Relaxed crystal structures

Cu2HgGa (P4/nmm), relaxed in r2SCAN:
{"group": "P4/nmm", "origin": 2, "cell": {"a": 3.084, "c": 12.584}, "sites": [["Cu", "2c", 0.25, 0.25, 0.0517], ["Ga", "2c", 0.25, 0.25, 0.8429], ["Cu", "2c", 0.25, 0.25, 0.2646], ["Hg", "2c", 0.25, 0.25, 0.5921]]}

PdCu6Au5 (P4/mmm), relaxed in r2SCAN:
{"group": "P4/mmm", "cell": {"a": 2.925, "c": 20.061}, "sites": [["Pd", "1a", 0, 0, 0], ["Cu", "2h", 0.5, 0.5, 0.0775], ["Cu", "2g", 0, 0, 0.1436], ["Au", "2h", 0.5, 0.5, 0.2282], ["Cu", "2g", 0, 0, 0.3129], ["Au", "2h", 0.5, 0.5, 0.3966], ["Au", "1b", 0, 0, 0.5]]}

PdCu4AgAu6 (Pmmm), relaxed in r2SCAN:
{"group": "Pmmm", "cell": {"a": 4.02, "b": 4.026, "c": 11.323}, "sites": [["Pd", "1a", 0, 0, 0], ["Au", "1f", 0.5, 0.5, 0], ["Cu", "2r", 0, 0.5, 0.1525], ["Cu", "2s", 0.5, 0, 0.1528], ["Au", "2q", 0, 0, 0.3087], ["Au", "2t", 0.5, 0.5, 0.3102], ["Ag", "1g", 0, 0.5, 0.5], ["Au", "1d", 0.5, 0, 0.5]]}

Pd2Cu8AgAu13 (Cmmm), relaxed in r2SCAN:
{"group": "Cmmm", "cell": {"a": 8.035, "b": 8.049, "c": 11.35}, "sites": [["Ag", "2d", 0, 0, 0.5], ["Au", "2c", 0.5, 0, 0.5], ["Au", "4f", 0.25, 0.25, 0.5], ["Pd", "4i", 0, 0.2498, 0], ["Au", "4g", 0.2494, 0, 0], ["Cu", "4k", 0, 0, 0.1531], ["Cu", "4l", 0, 0.5, 0.1516], ["Cu", "8m", 0.25, 0.25, 0.1525], ["Au", "8n", 0, 0.2501, 0.3081], ["Au", "8o", 0.2496, 0, 0.3096]]}

Pd2Cu12AgAu9 (P4mm), relaxed in r2SCAN:
{"group": "P4mm", "cell": {"a": 5.671, "c": 10.664}, "sites": [["Ag", "1a", 0, 0, 0.0991], ["Au", "1b", 0.5, 0.5, 0.1003], ["Au", "2c", 0.5, 0, 0.1042], ["Cu", "4d", 0.2538, 0.2538, 0.2689], ["Pd", "2c", 0.5, 0, 0.4319], ["Au", "1a", 0, 0, 0.4262], ["Au", "1b", 0.5, 0.5, 0.4366], ["Cu", "4d", 0.2457, 0.2457, 0.593], ["Cu", "1a", 0, 0, 0.7325], ["Cu", "1b", 0.5, 0.5, 0.7264], ["Cu", "2c", 0.5, 0, 0.729], ["Au", "4d", 0.2503, 0.2503, 0.8959]]}

Pd3Cu19Ag2Au12 (C2/m), relaxed in r2SCAN:
{"group": "C2/m", "cell": {"a": 7.853, "b": 7.857, "c": 16.62, "beta": 96.91}, "sites": [["Cu", "2a", 0, 0, 0], ["Pd", "2b", 0, 0.5, 0], ["Au", "4e", 0.25, 0.25, 0], ["Cu", "4i", 0.2669, 0, 0.1065], ["Cu", "4i", 0.787, 0, 0.1063], ["Cu", "8j", 0.0271, 0.24, 0.1064], ["Cu", "4i", 0.0541, 0, 0.2139], ["Pd", "4i", 0.5535, 0, 0.2109], ["Au", "8j", 0.3041, 0.2503, 0.2131], ["Cu", "4i", 0.325, 0, 0.319], ["Cu", "4i", 0.837, 0, 0.3199], ["Cu", "8j", 0.0811, 0.2443, 0.3196], ["Ag", "4i", 0.1114, 0, 0.436], ["Au", "4i", 0.6081, 0, 0.4286], ["Au", "8j", 0.3593, 0.2498, 0.4309]]}

Cu6BN (P-3m1), relaxed in r2SCAN:
{"group": "P-3m1", "cell": {"a": 2.512, "c": 32.855}, "sites": [["Cu", "2d", "1/3", "2/3", 0.0315], ["Cu", "2c", 0, 0, 0.0945], ["Cu", "2d", "2/3", "1/3", 0.1577], ["Cu", "2d", "1/3", "2/3", 0.2207], ["Cu", "2c", 0, 0, 0.2835], ["Cu", "2d", "2/3", "1/3", 0.3459], ["N", "2d", "2/3", "1/3", 0.4474], ["B", "2d", "1/3", "2/3", 0.4473]]}

Pd3Cu22Ag2Au9 (C2/m), relaxed in r2SCAN:
{"group": "C2/m", "cell": {"a": 7.7, "b": 7.697, "c": 16.743, "beta": 96.66}, "sites": [["Pd", "2a", 0, 0, 0], ["Au", "2b", 0, 0.5, 0], ["Cu", "4e", 0.25, 0.25, 0], ["Cu", "4i", 0.2724, 0, 0.1051], ["Cu", "4i", 0.7807, 0, 0.105], ["Cu", "8j", 0.0265, 0.2458, 0.1051], ["Pd", "4i", 0.053, 0, 0.2104], ["Au", "4i", 0.5531, 0, 0.2097], ["Cu", "8j", 0.3031, 0.2501, 0.21], ["Cu", "4i", 0.3264, 0, 0.3151], ["Cu", "4i", 0.8329, 0, 0.3157], ["Cu", "8j", 0.0797, 0.2467, 0.3153], ["Ag", "4i", 0.1105, 0, 0.434], ["Au", "4i", 0.6077, 0, 0.4287], ["Au", "8j", 0.3584, 0.2504, 0.4286]]}

Pd3Cu21Ag2Au10 (C2/m), relaxed in PBEsol:
{"group": "C2/m", "cell": {"a": 7.772, "b": 7.776, "c": 16.238, "beta": 96.99}, "sites": [["Cu", "2a", 0, 0, 0], ["Pd", "2b", 0, 0.5, 0], ["Cu", "4e", 0.25, 0.25, 0], ["Cu", "4i", 0.2655, 0, 0.0986], ["Cu", "4i", 0.7843, 0, 0.0984], ["Cu", "8j", 0.025, 0.2407, 0.0985], ["Cu", "4i", 0.0525, 0, 0.2084], ["Pd", "4i", 0.552, 0, 0.2055], ["Au", "8j", 0.3025, 0.2503, 0.2074], ["Cu", "4i", 0.3249, 0, 0.3162], ["Cu", "4i", 0.8349, 0, 0.317], ["Cu", "8j", 0.0801, 0.2452, 0.3167], ["Ag", "4i", 0.1103, 0, 0.4347], ["Au", "4i", 0.6078, 0, 0.4289], ["Au", "8j", 0.3587, 0.2499, 0.4306]]}

Pd3Cu21Ag2Au10 (C2/m), relaxed in r2SCAN:
{"group": "C2/m", "cell": {"a": 7.835, "b": 7.833, "c": 16.329, "beta": 97.07}, "sites": [["Cu", "2a", 0, 0, 0], ["Pd", "2b", 0, 0.5, 0], ["Cu", "4e", 0.25, 0.25, 0], ["Cu", "4i", 0.2651, 0, 0.0977], ["Cu", "4i", 0.7847, 0, 0.0976], ["Cu", "8j", 0.025, 0.2402, 0.0977], ["Cu", "4i", 0.0527, 0, 0.2071], ["Pd", "4i", 0.5522, 0, 0.2048], ["Au", "8j", 0.3027, 0.2503, 0.2063], ["Cu", "4i", 0.3238, 0, 0.3149], ["Cu", "4i", 0.8369, 0, 0.3158], ["Cu", "8j", 0.0805, 0.2437, 0.3155], ["Ag", "4i", 0.1115, 0, 0.435], ["Au", "4i", 0.6082, 0, 0.4266], ["Au", "8j", 0.3593, 0.2497, 0.4292]]}

Pd3Cu21Ag2Au10 (Pmmm), relaxed in r2SCAN:
{"group": "Pmmm", "cell": {"a": 11.715, "b": 11.624, "c": 3.646}, "sites": [["Pd", "1a", 0, 0, 0], ["Cu", "1f", 0.5, 0.5, 0], ["Pd", "2i", 0.3323, 0, 0], ["Cu", "2m", 0, 0.3335, 0], ["Au", "4y", 0.3359, 0.3367, 0], ["Au", "4y", 0.1629, 0.1693, 0], ["Ag", "2o", 0.5, 0.1656, 0], ["Au", "2k", 0.1586, 0.5, 0], ["Cu", "2j", 0.1659, 0, 0.5], ["Cu", "1d", 0.5, 0, 0.5], ["Cu", "4z", 0.1588, 0.3344, 0.5], ["Cu", "2p", 0.5, 0.3435, 0.5], ["Cu", "2n", 0, 0.1715, 0.5], ["Cu", "1g", 0, 0.5, 0.5], ["Cu", "4z", 0.3306, 0.1647, 0.5], ["Cu", "2l", 0.3374, 0.5, 0.5]]}

Pd3Cu21Ag2Au10 (P4/mmm), relaxed in r2SCAN:
{"group": "P4/mmm", "cell": {"a": 3.894, "c": 32.797}, "sites": [["Pd", "1a", 0, 0, 0], ["Cu", "1c", 0.5, 0.5, 0], ["Cu", "4i", 0, 0.5, 0.0511], ["Au", "2g", 0, 0, 0.1042], ["Cu", "2h", 0.5, 0.5, 0.1043], ["Cu", "4i", 0, 0.5, 0.1577], ["Au", "2g", 0, 0, 0.2111], ["Cu", "2h", 0.5, 0.5, 0.2114], ["Cu", "4i", 0, 0.5, 0.2644], ["Au", "2g", 0, 0, 0.3197], ["Pd", "2h", 0.5, 0.5, 0.3196], ["Cu", "4i", 0, 0.5, 0.3749], ["Au", "2g", 0, 0, 0.4323], ["Au", "2h", 0.5, 0.5, 0.4318], ["Ag", "2e", 0, 0.5, 0.5]]}
